Relaxed surfaces of Sc5S12Hf2Cs (C2/m)

Miller indices refer to the conventional cell with roughly a = 6.4 Å, b = 11.0 Å, c = 14.5 Å, beta = 98.4°. A slab's termination, or an adsorbate's site, needn't be the most stable one. Unless it was free, the lattice is the bulk crystal's, which may come from another functional.

A (001) slab (2 Cs, 4 Hf, 24 S and 10 Sc atoms), relaxed in r2SCAN+rVV10:
40
Lattice="6.3779 0 0 0.0638 11.0098 0 0 0 30.768" pbc="T T F"
Cs 1.1 9.168 8.48
S 5.346 1.799 10.939
S 2.103 0.004 10.993
S 2.165 3.695 10.972
S 5.329 5.525 10.978
S 2.182 7.318 10.967
S 5.353 9.198 10.997
Hf 6.36 0.032 12.336
Sc 3.216 1.858 12.332
Sc 0.026 3.672 12.317
Hf 3.232 5.482 12.308
Sc 6.412 7.325 12.38
Sc 3.226 9.171 12.393
S 4.293 3.654 13.838
S 4.297 0.048 13.864
S 1.012 1.814 13.856
S 1.156 5.539 13.857
S 4.229 7.311 13.865
S 1.116 9.158 13.857
Sc 5.317 1.849 15.384
Sc 2.16 7.354 15.384
S 6.342 0.045 16.93
S 3.245 1.885 16.912
S 6.337 3.651 16.904
S 3.204 5.55 16.911
S 0.091 7.398 16.903
S 3.164 9.17 16.911
Sc 1.041 1.841 18.436
Hf 4.274 3.667 18.432
Sc 1.095 5.538 18.375
Sc 4.287 7.383 18.388
Sc 4.23 0.027 18.451
Hf 1.088 9.227 18.46
S 2.091 0.004 19.796
S 5.289 1.9 19.829
S 2.154 3.695 19.775
S 5.346 5.511 19.771
S 2.138 7.391 19.801
S 5.37 9.184 19.79
Cs 3.22 5.541 22.288

A (010) slab (2 Cs, 4 Hf, 24 S and 10 Sc atoms), relaxed in r2SCAN+rVV10:
40
Lattice="6.346 0 0 2.1321 14.388 0 0 0 25.5897" pbc="T T F"
S 6.46 4.232 8.056
S 2.018 10.156 8.056
S 4.116 1.539 8.269
S 4.362 12.849 8.269
Sc 2.155 3.022 8.484
Sc 6.323 11.366 8.484
Hf 5.347 3.075 9.897
Cs 1.066 7.194 9.879
Hf 3.131 11.313 9.897
Sc 3.173 0 10.066
S 1.084 1.528 10.106
S 3.276 4.496 10.052
S 5.202 9.892 10.052
S 7.394 12.86 10.106
S 4.272 1.574 11.802
S 6.366 4.429 11.804
S 2.112 9.959 11.804
S 4.206 12.814 11.802
Sc 2.157 3.068 11.973
Sc 6.321 11.32 11.973
Sc 5.33 3.068 13.617
Sc 3.148 11.32 13.617
S 1.099 1.574 13.787
S 3.193 4.429 13.786
S 5.285 9.959 13.786
S 7.379 12.814 13.787
Sc 0 0 15.524
S 4.257 1.528 15.483
S 6.449 4.496 15.538
S 2.029 9.892 15.538
S 4.221 12.86 15.483
Hf 2.174 3.075 15.692
Cs 4.239 7.194 15.711
Hf 6.304 11.313 15.692
Sc 5.328 3.022 17.105
Sc 3.15 11.366 17.105
S 0.943 1.539 17.321
S 7.535 12.849 17.321
S 3.287 4.232 17.534
S 5.191 10.156 17.534

A (13-3) slab (4 Cs, 8 Hf, 48 S and 20 Sc atoms), relaxed in r2SCAN+rVV10 with the first 40 atoms held:
80
Lattice="11.01 0 0 -3.6063 16.7088 0 0 0 25.6592" pbc="T T F"
S 5.584 14.537 10.936
S -1.743 14.547 10.954
S 1.875 14.528 10.984
Hf 0.079 16.236 11.188
Sc 3.743 16.266 11.167
Sc 7.419 16.271 11.175
S 1.835 1.389 11.337
S 5.496 1.363 11.269
S 9.233 1.422 11.368
Sc 0.037 3.243 11.457
S 1.851 5.063 11.545
Cs 3.739 11.597 11.457
S 5.588 5.122 11.644
S 9.248 5.096 11.576
Sc 0.059 6.923 11.738
Sc 3.735 6.928 11.747
Hf 7.399 6.958 11.725
S 5.603 8.666 11.929
S -1.789 8.647 11.959
S 1.893 8.657 11.977
S 7.398 16.15 13.73
S 0.098 16.158 13.682
S 3.78 16.169 13.7
Hf 9.209 1.148 13.934
Sc 1.863 1.178 13.913
Sc 5.538 1.183 13.921
S 0.009 2.985 14.015
S 3.747 3.044 14.114
S 7.359 3.01 14.083
Sc 5.56 4.864 14.203
Cs -1.748 13.218 14.203
S 3.762 6.718 14.322
S 7.374 6.685 14.291
S 0.101 6.743 14.39
Sc -1.752 8.55 14.492
Sc 5.582 8.545 14.484
Hf 1.912 8.58 14.471
S 0.116 10.287 14.675
S 3.734 10.268 14.705
S 7.417 10.279 14.723
S 0.013 13.3 7.701
S 3.786 13.24 7.857
S 7.379 13.073 7.999
Sc -1.827 14.702 8.446
S 3.748 3.588 8.487
S 7.25 3.576 8.471
Sc 1.883 14.64 8.456
Hf 5.65 14.637 8.525
S 7.343 16.485 8.583
S 3.679 16.605 8.593
Cs -1.559 10.309 8.685
S 0.127 16.646 8.651
Sc 5.551 1.706 8.836
S 0.079 3.479 8.94
Sc 9.179 5.132 9.105
Hf 1.91 5.174 9.147
Sc 5.532 5.246 9.127
S 0.071 6.892 9.081
S 3.657 6.959 9.19
S 7.413 6.976 9.216
S 9.194 1.131 16.443
S 1.941 1.148 16.469
Sc 0.066 2.861 16.532
Hf 3.687 2.933 16.512
S 5.527 1.215 16.578
Sc 7.428 2.975 16.554
S 5.518 4.628 16.719
Sc 0.047 6.4 16.824
S 1.864 8.169 17.008
Cs 3.55 14.507 16.975
S -1.688 8.21 17.066
S 5.658 8.331 17.077
Hf 7.351 10.179 17.135
S 1.85 4.518 17.173
S 9.357 4.531 17.189
Sc 3.818 10.113 17.213
Sc 0.108 10.176 17.203
S 5.622 11.743 17.66
S -1.795 11.576 17.802
S 1.978 11.516 17.958

A (101) slab (4 Cs, 8 Hf, 48 S and 20 Sc atoms), relaxed in r2SCAN+rVV10 with the first 40 atoms held:
80
Lattice="11.0653 0 0 0 16.7 0 0 0 25.6349" pbc="T T F"
S 5.533 14.47 10.924
S 1.832 14.524 10.953
S 9.233 14.524 10.953
Hf 0 16.203 11.174
Sc 3.694 16.233 11.152
Sc 7.371 16.233 11.152
S 5.533 1.344 11.289
S 1.777 1.369 11.306
S 9.288 1.369 11.306
Sc 0 3.222 11.451
Cs 0 11.572 11.451
S 1.777 5.074 11.595
S 5.533 5.099 11.613
S 9.288 5.074 11.595
Hf 0 6.94 11.727
Sc 3.694 6.91 11.749
Sc 7.371 6.91 11.749
S 1.832 8.62 11.948
S 9.233 8.62 11.948
S 5.533 8.674 11.978
S 0 16.08 13.657
S 3.701 16.135 13.687
S 7.365 16.135 13.687
Sc 1.839 1.144 13.886
Hf 5.533 1.114 13.908
Sc 9.227 1.144 13.886
S 0 2.955 14.022
S 3.755 2.98 14.04
S 7.31 2.98 14.04
Sc 5.533 4.832 14.184
Cs 5.533 13.182 14.184
S 0 6.71 14.346
S 3.755 6.685 14.329
S 7.31 6.685 14.329
Sc 1.839 8.521 14.483
Sc 9.227 8.521 14.483
Hf 5.533 8.551 14.461
S 3.701 10.23 14.682
S 7.365 10.23 14.682
S 0 10.285 14.711
S 3.726 13.244 7.76
S 7.339 13.244 7.76
S 0 13.006 8.047
S 3.816 3.577 8.492
S 7.249 3.577 8.492
Sc 1.745 14.602 8.461
Hf 5.533 14.632 8.498
Sc 9.32 14.602 8.461
S 0 16.442 8.647
S 3.786 16.594 8.566
S 7.279 16.594 8.566
Cs 5.533 10.286 8.719
Sc 5.533 1.676 8.844
S 0 3.493 8.949
Sc 1.85 5.157 9.128
Sc 9.216 5.157 9.128
Hf 5.533 5.22 9.201
S 0 6.935 9.216
S 3.714 6.939 9.166
S 7.352 6.939 9.166
S 5.533 1.119 16.419
Hf 0 2.834 16.434
S 1.819 1.115 16.469
S 9.246 1.115 16.469
Sc 3.683 2.897 16.507
Sc 7.382 2.897 16.507
S 5.533 4.561 16.686
Sc 0 6.378 16.791
Cs 0 14.468 16.916
S 5.533 8.312 16.988
S 1.717 4.477 17.143
S 9.349 4.477 17.143
S 1.746 8.16 17.069
S 9.319 8.16 17.069
Hf 0 10.122 17.137
Sc 3.788 10.152 17.174
Sc 7.278 10.152 17.174
S 5.533 11.748 17.588
S 1.807 11.51 17.875
S 9.259 11.51 17.875

A (11-1) slab (2 Cs, 4 Hf, 24 S and 10 Sc atoms), relaxed in r2SCAN+rVV10:
40
Lattice="6.3779 0 0 -2.0964 14.8451 0 0 0 27.4436" pbc="T T F"
S -0.084 4.619 7.914
S 2.401 2.315 8.846
Hf 4.316 3.804 8.88
S 1.968 14.159 9.724
S 3.239 5.649 9.903
Sc 1.096 4.204 10.092
S 4.383 11.536 10.205
Sc 0.013 12.805 10.388
S 5.339 2.772 10.785
Sc 3.2 1.235 11.04
Cs 2.335 8.825 11.037
S 0.052 6.051 11.607
S -0.99 14.711 11.583
Sc 3.244 13.146 11.69
Sc 4.291 4.761 12.178
S 1.119 11.839 12.341
S 2.156 3.304 12.359
S 4.244 0.263 13.194
S 3.217 6.56 13.5
Hf 1.115 5.226 13.671
Hf 0.073 13.686 13.772
S 4.35 12.352 13.944
S 5.418 3.804 14.25
S 1.129 0.763 15.084
S 0.069 7.073 15.102
Sc 3.275 14.15 15.265
Sc 4.322 5.766 15.753
S 1.137 12.86 15.837
S 2.178 4.201 15.861
Sc 0.084 2.831 16.404
Cs -1.147 10.086 16.407
S 4.323 1.294 16.658
Sc 1.175 6.107 17.055
S 3.183 7.376 17.239
Sc 0.092 14.707 17.351
S 4.327 13.262 17.54
S 5.599 4.752 17.72
Hf 5.346 0.262 18.564
S 0.884 1.751 18.597
S 1.272 14.293 19.53

A (100) slab (4 Cs, 8 Hf, 48 S and 20 Sc atoms), relaxed in r2SCAN+rVV10:
80
Lattice="11.0653 0 0 0 14.5451 0 0 0 30.8715" pbc="T T F"
S 3.71 10.63 8.034
S 7.355 10.63 8.034
S 0 10.375 8.154
Sc 1.791 11.609 9.189
Hf 5.533 11.554 9.25
Sc 9.274 11.609 9.189
S 0 13.264 10.057
S 3.783 13.373 10.074
S 7.282 13.373 10.074
Cs 0 7.814 10.404
Sc 5.533 0.335 11.014
S 3.826 2.248 11.243
S 7.239 2.248 11.243
S 5.533 10.537 11.468
S 1.856 10.56 11.506
S 9.209 10.56 11.506
S 0 2.014 11.58
Hf 0 12.093 12.197
Sc 3.679 12.097 12.308
Sc 7.386 12.097 12.308
Sc 1.883 3.46 12.381
Sc 9.182 3.46 12.381
Hf 5.533 3.535 12.502
S 0 5.155 12.958
S 3.702 5.179 12.985
S 7.364 5.179 12.985
S 1.797 13.727 13.174
S 5.533 13.718 13.202
S 9.268 13.727 13.174
Sc 0 0.872 13.782
Cs 5.533 8.118 13.804
S 0 11.05 14.598
S 1.792 2.572 14.67
S 5.533 2.573 14.701
S 9.274 2.572 14.67
S 3.724 11.055 14.683
S 7.341 11.055 14.683
Hf 0 4.349 15.341
Sc 3.697 4.34 15.436
Sc 7.368 4.34 15.436
Sc 1.836 12.53 15.435
Sc 9.23 12.53 15.435
Hf 5.533 12.521 15.531
S 1.808 5.816 16.188
S 9.257 5.816 16.188
S 0 14.298 16.171
S 3.741 14.298 16.201
S 7.324 14.298 16.201
S 5.533 5.82 16.273
Sc 5.533 1.453 17.09
Cs 0 8.753 17.067
S 3.736 3.144 17.698
S 7.33 3.144 17.698
S 0 3.153 17.669
S 1.831 11.691 17.887
S 5.533 11.716 17.913
S 9.234 11.691 17.887
Hf 0 13.336 18.37
Sc 3.649 13.411 18.49
Sc 7.416 13.411 18.49
Sc 1.853 4.773 18.564
Sc 9.212 4.773 18.564
Hf 5.533 4.778 18.675
S 5.533 0.311 19.292
S 0 6.334 19.403
S 3.677 6.311 19.365
S 7.389 6.311 19.365
S 1.706 0.078 19.629
S 9.359 0.078 19.629
Sc 0 1.991 19.858
Cs 5.533 9.056 20.467
S 1.749 3.498 20.797
S 9.316 3.498 20.797
S 5.533 3.607 20.815
Hf 0 5.316 21.622
Sc 3.742 5.262 21.683
Sc 7.324 5.262 21.683
S 5.533 6.496 22.717
S 1.822 6.241 22.838
S 9.243 6.241 22.838

A (13-1) slab (4 Cs, 8 Hf, 48 S and 20 Sc atoms), relaxed in r2SCAN+rVV10 with the first 34 atoms held:
80
Lattice="11.01 0 0 -3.6432 14.543 0 0 0 30.8986" pbc="T T F"
S 5.533 0.188 12.988
S 1.872 0.186 13.061
S 9.27 0.205 13.103
S 0.116 6.236 13.203
S 3.734 6.207 13.223
S 7.417 6.21 13.244
Sc 0.074 1.857 13.872
Cs -1.748 9.129 13.872
S 0.098 12.047 14.5
S 7.398 12.021 14.541
S 3.78 12.05 14.521
S 1.888 3.51 14.641
S 9.285 3.529 14.682
S 5.625 3.527 14.755
Hf 5.602 13.525 15.375
Sc -1.744 13.561 15.367
Sc 1.932 13.563 15.376
Sc 0.096 5.159 15.522
Sc 3.772 5.161 15.532
Hf 7.436 5.196 15.524
S 0.046 0.652 16.143
S 7.396 0.65 16.216
S 3.784 0.669 16.258
S 1.93 6.674 16.399
S 5.64 6.701 16.357
S 9.258 6.671 16.378
Sc 5.597 2.322 17.027
Cs 3.776 9.593 17.027
S -1.706 12.515 17.676
S 1.912 12.486 17.696
S 5.621 12.512 17.655
S 3.799 3.993 17.837
S 7.411 3.974 17.796
S 0.138 3.991 17.91
S 0.101 11.789 7.842
S 3.779 11.914 7.792
S 7.381 11.336 8.06
Cs 2.063 9.091 8.598
Sc -1.82 12.642 9.055
Hf 5.69 12.588 9.134
Sc 1.894 12.871 9.055
S 7.362 14.285 9.86
S 0.099 14.506 10.033
S 3.711 14.512 10.005
Sc 5.59 1.478 10.912
S 7.299 3.368 11.249
S 3.767 3.387 11.26
S 5.546 11.546 11.325
S -1.711 11.585 11.341
S 1.88 11.618 11.277
S 0.119 3.13 11.64
Sc 7.412 13.118 12.138
Hf 0.068 13.076 12.17
Sc 3.752 13.111 12.161
Sc 9.215 4.561 12.448
Hf 1.947 4.588 12.51
Sc 5.569 4.625 12.492
Hf 0.081 14.134 18.388
Sc 7.469 14.097 18.406
Sc 3.823 14.161 18.45
Hf 1.96 5.646 18.729
Sc 9.286 5.611 18.738
Sc 5.626 5.604 18.761
S 5.553 1.049 19.259
S 1.904 0.792 19.639
S 9.382 0.811 19.649
S 0.148 7.104 19.622
S 3.739 7.137 19.557
S 7.492 7.175 19.574
Sc 0.081 2.701 19.987
S 1.929 4.216 20.866
S 9.327 4.21 20.894
S 5.676 4.436 21.039
Sc 0.134 5.851 21.843
Sc 3.848 6.08 21.844
Hf 7.348 6.134 21.764
Cs -0.035 9.631 22.3
S 5.657 7.386 22.839
S 9.259 6.808 23.107
S 1.927 6.933 23.057
